Tetragonal ThNAt from first principles

The starting structure is a guess, made by putting other elements into another crystal's structure, with its cell estimated from like compounds, by learned potentials and a fit to DFT's volumes.

How was it computed?
Structure relaxed by r2SCAN+D3(BJ) in our DFT code. Also run on that structure: the hybrid HSE06+D3(BJ) (our DFT code). Relaxed separately: rVV10 (our DFT code).

Computing times, on virtual CPUs of a shared AMD EPYC server
Method | k-points | One run
r2SCAN+D3(BJ) (our DFT code) | 6×6×3 | 34 s on 1 CPU
rVV10 (our DFT code) | 6×6×3 | 29 s on 1 CPU
MS0 (VASP) | 6×6×3 | not given
r2SCAN+rVV10 (VASP) | 6×6×3 | not given
HSE06+D3(BJ) (our DFT code) | 4×4×2 | 56 s on 2 CPUs
One run is the wall time to compute the 6-atom cell from scratch, at fixed geometry with those k-points, plus any analysis of its bands, orbitals and charges, which differs between methods. Semilocal runs correct the energies, forces and stresses of HSE06+D3(BJ) (our DFT code) for a coarse k-mesh, and a single run's time leaves them out.

Spin-orbit coupling is left out of the properties listed below, though the crystal holds Th. Spin-orbit coupling splits the 6p bands of At by 2 eV or more, so the gaps, masses and densities of states of a method without it are rough. The HSE06+D3(BJ) k-mesh is coarse, which can put its gap about 0.05 eV off.

Where are the atoms?
The crystal is tetragonal (P4/nmm). Its primitive cell in POSCAR format:
ThNAt
1.0
4.1339 0 0
0 4.1339 0
0 0 9.6679
N At Th
2 2 2
Direct
0 0 0
0.5 0.5 0
0.5 0 0.6666
0 0.5 0.3334
0.5 0 0.1163
0 0.5 0.8837

What is known of its stability?
At 0 K, rVV10 finds no imaginary vibration at the zone centre.

What does the calculation predict?
Band gap (eV): r2SCAN+D3(BJ) gives 2.94, HSE06+D3(BJ) gives 3.55, rVV10 gives 2.44
Formation energy (eV/atom): r2SCAN+D3(BJ) gives −2.072, rVV10 gives −1.829
Volume per atom (Å³): r2SCAN+D3(BJ) gives 27.54, rVV10 gives 28.04
Bulk modulus (GPa): rVV10 gives 39
Harmonic-mean electron mass (m_e): r2SCAN+D3(BJ) gives 0.776, HSE06+D3(BJ) gives 0.636, rVV10 gives 0.802

In r2SCAN+D3(BJ) the gap is direct; the valence edge is mainly At p and N p; the conduction edge is mainly Th f and Th d.